Relaxed surfaces of Sr3Sn4Sb (Cmc21)

Miller indices refer to the conventional cell with roughly a = 10.6 Å, b = 8.6 Å, c = 10.9 Å. A slab's termination, or an adsorbate's site, needn't be the most stable one. Unless it was free, the lattice is the bulk crystal's, which may come from another functional.

A (001) slab (2 Sb, 8 Sn and 6 Sr atoms), relaxed in r2SCAN+rVV10 with the first 8 atoms held:
16
Lattice="6.8191 0 0 -1.2541 6.7028 0 0 0 24.109" pbc="T T F"
Sn 0.201 0.242 10.871
Sn 3.194 0.579 10.905
Sn -0.019 3.246 10.905
Sr 3.556 4.283 10.957
Sb 1.809 2.178 13.152
Sr 5.216 1.417 13.593
Sr 0.434 5.388 13.593
Sn 3.893 4.689 14.258
Sb 4.096 4.933 7.842
Sr 5.081 1.566 8.2
Sr 0.605 5.282 8.2
Sn 1.635 1.97 8.754
Sn 5.305 6.39 16.324
Sr 1.856 2.235 16.483
Sn 4.985 3.554 16.739
Sn 2.577 5.553 16.739

A (001) slab (4 Sb, 16 Sn and 12 Sr atoms), relaxed in r2SCAN+rVV10 with the first 8 atoms held:
32
Lattice="6.8191 0 0 2.5082 13.4055 0 0 0 26.3046" pbc="T T F"
Sb 3.063 4.524 13.152
Sb 4.317 11.227 13.152
Sr 1.688 1.315 13.593
Sr 6.47 5.286 13.593
Sr 2.942 8.018 13.593
Sr 7.724 11.989 13.593
Sn 5.147 2.013 14.258
Sn 6.401 8.716 14.258
Sb 6.313 8.794 7.744
Sr 1.799 1.367 8.288
Sr 7.769 11.721 8.309
Sr 6.319 5.512 8.381
Sr 2.906 8.091 8.361
Sn 4.33 11.275 8.61
Sn 2.882 4.628 8.711
Sn 5.785 12.878 10.617
Sn 1.049 3.404 10.713
Sn 2.775 13.193 10.84
Sr 4.731 2.444 10.888
Sn 1.486 6.355 10.914
Sn 4.405 6.086 11.034
Sr 6.119 9.125 11.004
Sn 2.618 10.213 10.988
Sn 6.959 3.124 16.321
Sn 7.966 6.932 16.301
Sn 3.584 0.615 16.352
Sr 3.452 4.38 16.449
Sn 6.551 0.155 16.531
Sr 4.246 10.865 16.505
Sn 5.212 7.636 16.731
Sn 7.471 9.764 16.789
Sb 5.23 1.94 18.358

A (111) slab (4 Sb, 16 Sn and 12 Sr atoms), relaxed in r2SCAN+rVV10 with the first 16 atoms held:
32
Lattice="6.8191 0 0 1.2541 12.7999 0 0 0 25.5523" pbc="T T F"
Sb 3.756 6.503 10.642
Sn 2.371 3.751 10.828
Sr 3.962 0.351 11.081
Sn 5.364 3.545 11.097
Sn 6.8 9.903 11.231
Sr 7.168 6.48 11.522
Sb 1.809 12.377 11.499
Sr 3.556 9.404 12.142
Sr 0.755 2.225 13.41
Sr 3.877 5.049 13.849
Sn 3.893 12.004 14.217
Sn 4.329 1.637 14.267
Sn 5.766 7.937 14.365
Sr 7.253 11.072 14.464
Sn 1.94 7.79 14.669
Sn 7.237 5.25 14.793
Sr 2.227 5.539 7.887
Sn 5.729 4.937 8.21
Sr 5.158 8.489 8.394
Sn 4.023 2.603 8.519
Sn 7.008 11.375 8.514
Sr 0.517 1.752 8.823
Sn 1.663 8.775 8.975
Sn 3.161 11.33 8.992
Sb 2.54 2.891 16.498
Sn 1.078 0.122 16.586
Sr 4.191 9.692 16.787
Sn 4.045 0.192 16.943
Sr 5.962 2.956 17.039
Sn 5.745 6.486 17.083
Sb 0.927 9.018 17.254
Sr 2.356 6.016 17.617

A (110) slab (4 Sb, 16 Sn and 12 Sr atoms), relaxed in r2SCAN+rVV10:
32
Lattice="6.8191 0 0 0 10.9046 0 0 0 28.3217" pbc="T T F"
Sn 0.56 2.806 7.685
Sn 3.444 2.71 8.029
Sr 5.527 5.278 8.903
Sr 5.215 0.07 9.153
Sb 2.16 5.011 9.227
Sn 1.748 0.657 9.447
Sr 2.252 8.22 10.07
Sn 5.787 8.031 10.74
Sn 6.761 2.566 10.763
Sr 3.519 2.777 11.708
Sn 4.07 6.085 12.096
Sb 3.715 10.434 12.317
Sr 0.569 5.394 12.622
Sr 0.329 10.844 12.818
Sn 2.357 8.17 13.608
Sn 5.333 8.177 13.846
Sn 5.797 2.725 14.476
Sn 1.954 2.718 14.713
Sr 3.982 5.392 15.504
Sr 3.742 10.847 15.699
Sb 0.596 4.982 16.005
Sn 0.241 0.633 16.226
Sr 0.792 8.23 16.614
Sn 5.342 2.579 17.582
Sn 4.369 8.018 17.559
Sr 2.059 2.768 18.252
Sn 2.562 6.109 18.875
Sb 2.151 10.463 19.095
Sr 5.915 5.522 19.169
Sr 5.603 10.73 19.418
Sn 0.866 8.163 20.293
Sn 3.751 8.258 20.637

A (112) slab (6 Sb, 24 Sn and 18 Sr atoms), relaxed in r2SCAN+rVV10 with the first 20 atoms held:
48
Lattice="6.8191 0 0 2.5082 17.2805 0 0 0 29.2243" pbc="T T F"
Sr 5.216 2.31 11.994
Sb 1.809 1.441 12.133
Sn 3.625 5.602 12.879
Sn 2.926 10.908 12.887
Sn 6.618 5.32 13.065
Sn 8.274 13.585 13.37
Sb 5.01 8.262 13.613
Sn 4.448 13.345 13.609
Sr 1.603 7.949 14.435
Sr 2.942 16.51 14.5
Sn 3.893 0.192 14.575
Sr 2.009 3.309 14.811
Sn 8.055 11.276 15.292
Sn 5.584 2.472 15.426
Sr 4.81 10.504 15.987
Sr 5.131 5.83 16.159
Sr 6.47 14.391 16.224
Sb 3.063 13.522 16.362
Sn 2.371 0.403 17.109
Sn 1.672 5.708 17.116
Sr 7.293 15.918 8.049
Sn 3.864 16.182 8.349
Sn 6.756 1.482 8.718
Sn 2.895 1.227 9.307
Sb 6.604 13.21 9.718
Sr 1.754 4.354 10.311
Sn 5.279 5.266 10.327
Sr 3.126 13.301 10.288
Sr 3.513 8.264 10.666
Sn 7.04 7.514 10.816
Sn 2.516 16.672 10.946
Sr 6.068 15.71 11.784
Sr 6.457 10.897 11.993
Sn 5.281 0.238 17.466
Sn 7.093 8.307 17.592
Sb 3.85 2.962 17.994
Sn 3.29 8.164 17.95
Sr 0.444 2.838 18.496
Sr 2.049 11.215 18.813
Sn 5.537 12.174 18.752
Sr 3.014 15.347 19.138
Sn 7.196 6.172 19.778
Sn 6.368 14.762 19.856
Sr 3.806 5.455 20.085
Sr 5.696 9.321 20.584
Sb 2.39 8.298 20.797
Sn 4.265 13.052 21.267
Sn 7.073 12.37 21.392
